Relaxed point defects in Sc3RhO6 (R-3)

Each is one defect in a periodic cell, named by the atoms that it adds and removes. Nearby atoms may have rearranged, and its site needn't be the most stable one. Unless it was free, the lattice is the bulk crystal's, which may come from another functional.

One interstitial Ru atom (O48Rh8RuSc24, charge +2), loosely relaxed in r2SCAN:
81
Lattice="0 0 -10.3168 -8.832 5.0992 -3.4389 8.832 5.0992 -3.4389" pbc="T T T"
O 0.578 8.821 -15.832
Sc -1.548 8.322 -15.107
O 2.654 7.828 -14.429
O 3.65 4.192 -13.033
O -0.983 8.844 -13.045
O -1.52 5.337 -12.454
Sc -3.567 5.652 -12.485
O 0.934 6.325 -12.461
O 0.579 3.683 -12.433
O 7.335 5.301 -12.391
Sc 5.178 5.621 -12.399
Sc 2.239 7.952 -12.406
Rh 4.386 2.55 -12.034
Sc -1.372 3.412 -11.673
Sc -6.429 4.711 -11.665
O -5.335 6.441 -11.653
Sc 2.145 4.774 -11.616
O 3.449 6.434 -11.621
Sc -0.784 7.137 -11.607
O -2.855 7.468 -11.648
O -3.402 4.044 -11.052
O 2.624 2.727 -10.969
O 5.44 3.994 -10.993
O 0.764 8.531 -10.951
O -1.056 3.736 -9.678
O -7.167 4.944 -9.605
O 1.789 4.951 -9.593
O -0.745 6.736 -9.615
O 0.908 1.209 -8.956
Sc 2.266 2.911 -8.961
Sc -3.112 4.299 -9.044
Sc 5.749 4.293 -8.97
O -3.861 6.23 -9.016
O 4.994 6.237 -9.022
O 2.885 7.865 -8.993
Sc 0.8 8.156 -8.943
Rh -0.001 5.135 -8.599
Sc -0.868 2.288 -8.228
O -2.911 2.374 -8.215
O -5.039 4.01 -8.207
O 3.833 4.004 -8.184
Sc -5.788 5.968 -8.169
Sc 3.046 5.964 -8.179
Sc -2.268 7.323 -8.234
O -0.96 8.981 -8.182
O 0.725 3.501 -7.554
O -1.802 5.246 -7.612
Ru -0.004 0.013 -7.514
O 6.987 5.278 -7.514
O 1.034 6.569 -7.529
Rh -4.436 2.569 -6.885
Rh 4.427 2.566 -6.886
O -0.697 1.541 -6.167
O -5.461 6.205 -6.177
O 3.376 6.183 -6.154
O -2.708 7.435 -6.24
O 2.889 2.765 -5.583
O -3.465 3.759 -5.578
O 5.353 3.778 -5.556
Sc -2.166 5.372 -5.605
Sc 0.828 3.081 -5.532
Sc 6.651 5.436 -5.504
Sc 1.375 6.791 -5.522
Rh -0.006 0.011 -4.904
O -0.952 3.847 -4.768
Sc -5.207 4.591 -4.795
O -0.599 6.508 -4.775
Sc -2.276 2.221 -4.729
Sc 3.626 4.589 -4.739
O -7.299 4.894 -4.747
O 1.535 4.887 -4.745
O -3.644 6.032 -4.174
O 1.062 1.516 -4.075
O 5.159 6.025 -4.091
Rh -0.005 5.091 -3.445
O -5.083 4.153 -2.802
O -2.642 2.386 -2.737
Sc 1.368 1.732 -2.068
Rh -4.401 2.541 -1.717
O -0.588 1.45 -1.305
Rh -0.005 0.009 -0.024

One interstitial Ru atom (O48Rh8RuSc24, charge +4), loosely relaxed in r2SCAN:
81
Lattice="0 0 -10.3168 -8.832 5.0992 -3.4389 8.832 5.0992 -3.4389" pbc="T T T"
O 0.594 8.793 -15.702
Sc -1.609 8.248 -15.152
O 2.702 7.812 -14.429
Rh -8.828 5.1 -13.629
O -0.996 8.837 -13.122
O 3.64 4.185 -13.024
O 0.575 3.642 -12.459
O -1.508 5.321 -12.46
Sc -3.538 5.655 -12.505
O 0.933 6.317 -12.468
Sc 5.152 5.616 -12.382
Sc 2.258 7.916 -12.42
O 7.321 5.292 -12.263
Sc -1.369 3.404 -11.674
Sc -6.333 4.677 -11.713
O -5.309 6.427 -11.66
O -2.832 7.472 -11.657
Sc 2.131 4.756 -11.617
O 3.441 6.425 -11.609
Sc -0.785 7.108 -11.6
O -3.389 4.03 -11.069
O 2.599 2.707 -10.956
O 5.415 3.956 -10.992
O 0.722 8.606 -10.992
Rh -4.386 7.662 -10.333
O -1.041 3.788 -9.693
O -7.15 4.925 -9.681
O 1.805 4.959 -9.585
O -0.712 6.776 -9.611
Sc -3.125 4.306 -9.068
Sc 5.726 4.29 -8.982
O -3.849 6.232 -9.025
O 5.006 6.238 -9.031
O 2.87 7.885 -9.02
Sc 2.29 2.933 -8.94
Sc 0.806 8.175 -8.93
O 0.924 1.221 -8.825
Rh 0.018 5.166 -8.592
Sc -0.883 2.379 -8.27
O -2.911 2.388 -8.225
O -5.051 4.011 -8.215
O 3.845 4.011 -8.172
Sc -5.757 5.966 -8.161
Sc 3.054 5.98 -8.179
Sc -2.259 7.31 -8.235
O -0.933 8.99 -8.052
O -1.792 5.244 -7.628
O 7.091 5.271 -7.555
Ru 0.002 0.004 -7.459
O 0.721 3.538 -7.55
O 1.049 6.598 -7.519
Rh -4.437 2.571 -6.893
O -2.755 7.405 -6.255
O -0.679 1.551 -6.243
O -5.508 6.196 -6.171
O 3.391 6.161 -6.147
O 2.902 2.749 -5.589
O -3.469 3.751 -5.584
O 5.396 3.775 -5.583
Sc -2.16 5.34 -5.626
Sc 0.856 3.098 -5.543
Sc 6.683 5.416 -5.49
Sc 1.398 6.752 -5.503
Rh 4.468 7.604 -5.154
Rh 0.003 0.001 -5.058
O -0.943 3.82 -4.778
Sc -5.197 4.59 -4.796
O -0.607 6.486 -4.782
Sc -2.283 2.23 -4.723
Sc 3.655 4.569 -4.74
O 1.554 4.868 -4.732
O -7.315 4.893 -4.614
O -3.642 6.025 -4.19
O 1.022 1.421 -4.113
O 5.194 5.994 -4.079
Rh -0.002 5.07 -3.454
O -5.03 4.112 -2.817
O -2.6 2.33 -2.732
Sc 1.353 1.71 -2.052
Rh 4.354 2.533 -1.714
O -0.574 1.417 -1.174

One interstitial Ru atom (O48Rh8RuSc24), loosely relaxed in r2SCAN:
81
Lattice="0 0 -10.3168 -8.832 5.0992 -3.4389 8.832 5.0992 -3.4389" pbc="T T T"
Rh 0.01 10.191 -17.085
O 0.578 8.807 -15.683
Sc -1.539 8.308 -15.116
O 2.688 7.81 -14.452
O -5.105 4.143 -13.095
O 3.641 4.171 -13.08
O -1.084 8.651 -13.149
O 0.972 6.244 -12.575
O -1.54 5.289 -12.528
Sc -3.574 5.638 -12.5
O 0.542 3.661 -12.449
Sc 5.19 5.599 -12.411
Sc 2.287 7.905 -12.415
O 7.347 5.302 -12.264
Sc -1.375 3.401 -11.679
Sc 2.132 4.737 -11.671
O -5.33 6.433 -11.66
Sc -0.773 7.088 -11.699
O -2.858 7.434 -11.672
Sc -6.44 4.714 -11.606
O 3.472 6.392 -11.631
O -3.411 4.042 -11.061
O 2.562 2.691 -11.002
O 5.4 3.982 -11.02
O 0.817 8.139 -11.025
Ru 8.816 5.101 -10.742
O -1.069 3.792 -9.702
O 1.797 4.975 -9.646
O -0.844 6.777 -9.629
O -7.133 4.906 -9.471
Sc -3.119 4.325 -9.056
Sc 2.283 2.911 -8.998
Sc 5.868 4.272 -8.99
O 5.043 6.216 -9.031
O -3.886 6.25 -9.022
O 2.899 7.871 -9.017
Sc 0.779 8.203 -9.012
O 0.934 1.177 -8.809
Rh -0.005 5.187 -8.65
Sc -0.869 2.275 -8.278
O -2.932 2.384 -8.298
O 3.867 3.995 -8.253
O -5.015 4.011 -8.203
Sc -5.824 6.039 -8.172
Sc 3.072 5.959 -8.236
Sc -2.286 7.338 -8.238
O -0.957 8.971 -8.065
Rh -8.433 5.029 -7.793
O 0.754 3.554 -7.682
O -1.801 5.263 -7.634
O 1.055 6.608 -7.575
O 7.107 5.27 -7.49
Rh -4.415 2.554 -6.905
Rh 4.439 2.576 -6.924
O -0.789 1.725 -6.315
O -5.507 6.169 -6.173
O 3.394 6.186 -6.2
O -2.761 7.419 -6.243
O 2.894 2.809 -5.666
Sc 0.779 3.149 -5.655
O -3.475 3.741 -5.585
O 5.372 3.793 -5.597
Sc -2.209 5.364 -5.637
Sc 1.379 6.807 -5.563
Sc 6.707 5.423 -5.528
O -0.601 6.47 -4.867
Sc -2.184 2.172 -4.781
O -0.989 3.878 -4.839
Sc -5.227 4.574 -4.783
Sc 3.628 4.595 -4.786
O 1.543 4.916 -4.804
O -7.286 4.866 -4.604
O 1.045 1.866 -4.153
O -3.681 6.021 -4.181
O 5.176 6.004 -4.109
Rh -0.01 5.056 -3.515
O -2.596 2.363 -2.748
Sc 1.295 1.653 -2.148
Rh -4.377 2.526 -1.737
Rh 4.342 2.533 -1.728
O -0.589 1.441 -1.18

One interstitial Ru atom (O48Rh8RuSc24, charge -2), loosely relaxed in r2SCAN:
81
Lattice="0 0 -10.3168 -8.832 5.0992 -3.4389 8.832 5.0992 -3.4389" pbc="T T T"
O 0.556 8.787 -15.662
Sc -1.547 8.31 -15.108
O 2.716 7.779 -14.519
Rh 8.82 5.098 -13.583
O 3.635 4.17 -13.1
O -1.085 8.658 -13.142
O 0.959 6.28 -12.576
O -1.511 5.309 -12.499
Sc -3.544 5.621 -12.505
Sc 2.249 7.998 -12.472
O 0.553 3.665 -12.43
Sc 5.177 5.611 -12.449
O 7.312 5.312 -12.229
Sc -1.35 3.396 -11.663
Sc -6.437 4.71 -11.711
Sc 2.135 4.757 -11.691
O -5.312 6.44 -11.744
O 3.451 6.43 -11.697
Sc -0.761 7.152 -11.67
O -2.864 7.421 -11.68
O -3.382 4.013 -11.066
O 5.387 3.998 -11.063
O 2.581 2.724 -10.986
O 0.848 8.193 -11.023
Ru 8.817 5.101 -10.729
O -1.064 3.808 -9.678
O -6.968 4.926 -9.748
O 1.78 4.987 -9.659
O -0.825 6.81 -9.613
Sc -3.131 4.338 -9.066
O 4.967 6.224 -9.115
Sc 2.263 2.913 -8.998
Sc 5.787 4.248 -9.024
O -3.886 6.241 -9.038
O 2.883 7.886 -9.026
Sc 0.773 8.328 -8.999
O 0.918 1.204 -8.786
Rh -0.005 5.207 -8.637
O -2.941 2.392 -8.305
Sc 3.043 5.975 -8.252
Sc -0.88 2.283 -8.249
O -5.021 4.018 -8.246
O 3.823 3.997 -8.244
Sc -5.948 5.972 -8.174
Sc -2.292 7.325 -8.228
O -0.981 8.942 -7.955
O 0.737 3.569 -7.656
O 6.781 5.247 -7.61
O -1.803 5.253 -7.624
O 1.061 6.618 -7.558
Rh -8.436 5.08 -7.421
Rh -4.45 2.569 -6.943
Rh 4.429 2.557 -6.937
O -0.773 1.717 -6.281
O 3.415 6.163 -6.221
O -2.759 7.395 -6.236
O -5.493 6.143 -6.148
O 2.886 2.788 -5.677
Sc 0.778 3.123 -5.62
O -3.472 3.727 -5.61
O 5.391 3.757 -5.606
Sc -2.201 5.347 -5.624
Sc 6.845 5.379 -5.62
Sc 1.383 6.789 -5.559
Rh 4.509 7.583 -5.196
O -0.602 6.462 -4.859
Sc -2.228 2.119 -4.8
O -0.993 3.859 -4.813
Sc -5.211 4.566 -4.794
Sc 3.658 4.572 -4.817
O 1.552 4.905 -4.8
O -7.213 4.87 -4.405
O -3.655 6.024 -4.182
O 1.102 1.897 -4.098
O 5.229 5.951 -4.145
Rh -0.005 5.056 -3.5
O -2.522 2.36 -2.752
O -4.995 4.101 -2.801
Sc 1.285 1.586 -2.099
Rh 4.338 2.525 -1.742
O -0.6 1.473 -1.067

One interstitial Ru atom (O48Rh8RuSc24, charge -1, atomic moments summing to 1 μB), loosely relaxed in r2SCAN:
81
Lattice="0 0 -10.3168 -8.832 5.0992 -3.4389 8.832 5.0992 -3.4389" pbc="T T T"
O 0.557 8.798 -15.678
Sc -1.54 8.312 -15.097
O 2.708 7.776 -14.52
Rh 8.818 5.1 -13.612
O 3.637 4.171 -13.091
O -1.063 8.661 -13.119
O 0.964 6.276 -12.575
O -1.511 5.319 -12.496
Sc -3.549 5.636 -12.504
Sc 2.279 7.964 -12.489
O 0.553 3.664 -12.444
Sc 5.185 5.604 -12.436
O 7.32 5.31 -12.237
Sc -1.361 3.405 -11.668
Sc -6.437 4.714 -11.704
Sc 2.136 4.753 -11.68
O -5.312 6.444 -11.736
O 3.462 6.415 -11.678
Sc -0.745 7.126 -11.664
O -2.848 7.443 -11.664
O -3.391 4.028 -11.067
O 2.569 2.712 -10.996
O 5.395 3.981 -11.037
O 0.928 8.161 -10.969
O -1.069 3.802 -9.686
O -6.969 4.912 -9.734
O 1.788 4.979 -9.65
O -0.826 6.803 -9.612
Sc -3.132 4.336 -9.064
O 4.993 6.225 -9.085
Sc 2.271 2.914 -8.997
Sc 5.833 4.276 -9.002
O -3.908 6.243 -9.024
O 2.9 7.882 -8.996
Sc 0.776 8.249 -8.947
O 0.917 1.199 -8.804
Rh -0.005 5.194 -8.638
Sc -0.879 2.283 -8.255
O -2.946 2.393 -8.305
O 3.851 3.997 -8.251
O -5.029 4.013 -8.228
Sc -5.937 5.975 -8.2
Sc 3.061 5.964 -8.242
Sc -2.305 7.332 -8.231
O -0.992 8.949 -7.98
O 0.744 3.563 -7.657
O -1.805 5.265 -7.634
O 6.934 5.327 -7.594
O 1.059 6.598 -7.553
Rh -8.51 4.962 -7.475
Ru -0.009 0.006 -7.295
Rh -4.444 2.565 -6.93
Rh 4.427 2.56 -6.936
O -0.78 1.727 -6.29
O -5.519 6.156 -6.172
O 3.413 6.163 -6.212
O -2.76 7.411 -6.236
O 2.877 2.784 -5.668
Sc 0.772 3.111 -5.626
O -3.477 3.753 -5.621
O 5.381 3.776 -5.622
Sc -2.201 5.367 -5.635
Sc 6.774 5.403 -5.586
Sc 1.381 6.786 -5.554
Rh 4.493 7.598 -5.194
O -0.601 6.47 -4.855
Sc -2.231 2.177 -4.805
O -0.991 3.876 -4.823
Sc -5.212 4.578 -4.791
Sc 3.642 4.575 -4.806
O 1.545 4.897 -4.8
O -7.244 4.871 -4.48
O -3.662 6.03 -4.185
O 1.032 1.811 -4.12
O 5.209 5.967 -4.135
Rh -0.007 5.062 -3.504
O -2.549 2.378 -2.752
O -5.01 4.116 -2.804
Sc 1.287 1.619 -2.114
Rh 4.336 2.528 -1.739
O -0.605 1.46 -1.125

One interstitial Ru atom (O48Rh8RuSc24, charge +1, atomic moments summing to 1 μB), loosely relaxed in r2SCAN:
81
Lattice="0 0 -10.3168 -8.832 5.0992 -3.4389 8.832 5.0992 -3.4389" pbc="T T T"
O 0.569 8.816 -15.795
Sc -1.553 8.306 -15.136
O 2.66 7.831 -14.434
Ru -0.023 10.184 -14.327
O -1.068 8.689 -13.165
O -5.093 4.15 -13.1
O 3.64 4.186 -13.047
O -1.525 5.325 -12.465
Sc -3.565 5.644 -12.486
O 0.94 6.33 -12.482
O 0.563 3.709 -12.397
O 7.335 5.303 -12.355
Sc 5.175 5.626 -12.406
Sc 2.231 7.98 -12.405
Sc -1.369 3.408 -11.66
O -5.331 6.448 -11.668
O -2.858 7.45 -11.665
Sc -6.446 4.729 -11.635
Sc 2.144 4.788 -11.626
O 3.447 6.447 -11.639
Sc -0.786 7.154 -11.647
O 2.616 2.736 -10.966
O -3.402 4.04 -11.045
O 5.404 4.004 -11.04
O 0.765 8.481 -10.949
Rh -0.002 0.012 -10.302
O -1.058 3.728 -9.664
O -7.124 4.957 -9.589
O 1.788 4.961 -9.6
O -0.764 6.743 -9.622
Sc 2.262 2.914 -8.958
Sc -3.121 4.301 -9.039
Sc 5.778 4.264 -9.014
O -3.862 6.235 -9.03
O 4.997 6.225 -9.046
O 2.881 7.86 -8.996
Sc 0.788 8.157 -8.952
O 0.905 1.203 -8.896
Rh -0.005 5.141 -8.603
Sc -0.864 2.28 -8.194
O -2.915 2.376 -8.217
O -5.04 4.023 -8.198
O 3.843 4 -8.213
Sc -5.799 6.015 -8.168
Sc 3.057 5.957 -8.193
Sc -2.273 7.315 -8.241
O -0.961 8.977 -8.14
O 0.729 3.517 -7.567
O -1.805 5.235 -7.616
O 6.918 5.233 -7.516
O 1.041 6.573 -7.538
Rh -4.439 2.569 -6.89
Rh 4.441 2.574 -6.908
O -2.743 7.4 -6.256
O -5.442 6.148 -6.157
O 3.385 6.187 -6.168
O -0.699 1.564 -6.145
O 2.912 2.799 -5.639
O -3.468 3.735 -5.564
O 5.362 3.772 -5.557
Sc -2.183 5.354 -5.61
Sc 0.833 3.116 -5.524
Sc 6.666 5.426 -5.516
Sc 1.377 6.801 -5.529
Rh 0.024 0.061 -4.774
O -0.963 3.845 -4.762
Sc -5.214 4.573 -4.783
Sc 3.632 4.591 -4.752
O -0.598 6.477 -4.831
Sc -2.267 2.188 -4.732
O -7.303 4.889 -4.718
O 1.548 4.911 -4.741
O -3.649 6.028 -4.171
O 5.17 6.017 -4.099
O 1.218 1.76 -4.043
Rh -0.007 5.092 -3.453
O -2.625 2.38 -2.732
Sc 1.377 1.742 -2.067
Rh -4.395 2.538 -1.716
Rh 4.37 2.537 -1.727
O -0.581 1.447 -1.281

One interstitial Ru atom (O48Rh8RuSc24, charge +3, atomic moments summing to 1 μB), loosely relaxed in r2SCAN:
81
Lattice="0 0 -10.3168 -8.832 5.0992 -3.4389 8.832 5.0992 -3.4389" pbc="T T T"
O 0.579 8.814 -15.755
Sc -1.585 8.288 -15.139
O 2.675 7.826 -14.431
O -0.994 8.842 -13.087
O 3.642 4.193 -13.029
O -1.518 5.334 -12.457
Sc -3.556 5.658 -12.497
O 0.93 6.326 -12.464
O 0.574 3.668 -12.449
Sc 5.162 5.623 -12.389
Sc 2.246 7.937 -12.414
O 7.329 5.3 -12.315
Sc -1.374 3.411 -11.677
Sc -6.383 4.697 -11.7
O -5.325 6.436 -11.659
O -2.847 7.474 -11.654
Sc 2.134 4.769 -11.617
O 3.442 6.433 -11.618
Sc -0.788 7.127 -11.605
O -3.399 4.042 -11.063
O 2.606 2.72 -10.962
O 5.426 3.978 -10.993
O 0.741 8.575 -10.972
Rh -0.005 0.009 -10.27
O -1.051 3.767 -9.689
O -7.159 4.937 -9.647
O 1.794 4.959 -9.589
O -0.731 6.76 -9.616
Sc -3.123 4.307 -9.059
Sc 5.734 4.294 -8.977
O -3.86 6.235 -9.02
O 4.997 6.241 -9.025
O 2.874 7.878 -9.009
O 0.91 1.212 -8.878
Sc 2.273 2.924 -8.95
Sc 0.799 8.17 -8.938
Rh 0.005 5.155 -8.594
Sc -0.878 2.339 -8.261
O -2.913 2.387 -8.222
O -5.048 4.014 -8.213
O 3.835 4.01 -8.18
Sc -5.777 5.971 -8.167
Sc 3.046 5.975 -8.179
Sc -2.267 7.32 -8.238
O -0.952 8.99 -8.122
O 0.717 3.521 -7.553
O -1.802 5.249 -7.623
Ru -0.004 0.01 -7.47
O 7.039 5.277 -7.534
O 1.038 6.59 -7.523
Rh -4.44 2.573 -6.89
Rh 4.433 2.568 -6.891
O -2.735 7.425 -6.251
O -0.693 1.55 -6.21
O -5.488 6.204 -6.176
O 3.38 6.175 -6.15
O 2.891 2.76 -5.586
O -3.469 3.758 -5.582
O 5.37 3.78 -5.572
Sc -2.167 5.359 -5.619
Sc 0.838 3.094 -5.538
Sc 6.663 5.431 -5.499
Sc 1.382 6.775 -5.511
Rh 4.446 7.625 -5.155
Rh -0.005 0.009 -4.983
O -0.951 3.838 -4.774
Sc -5.206 4.594 -4.799
O -0.609 6.502 -4.782
Sc -2.282 2.23 -4.727
Sc 3.637 4.582 -4.739
O -7.31 4.897 -4.686
O 1.54 4.881 -4.741
O -3.646 6.032 -4.184
O 1.036 1.471 -4.095
O 5.174 6.013 -4.084
Rh -0.008 5.086 -3.451
O -5.061 4.135 -2.812
O -2.626 2.362 -2.737
Sc 1.358 1.724 -2.061
Rh 4.366 2.545 -1.716
O -0.585 1.438 -1.246
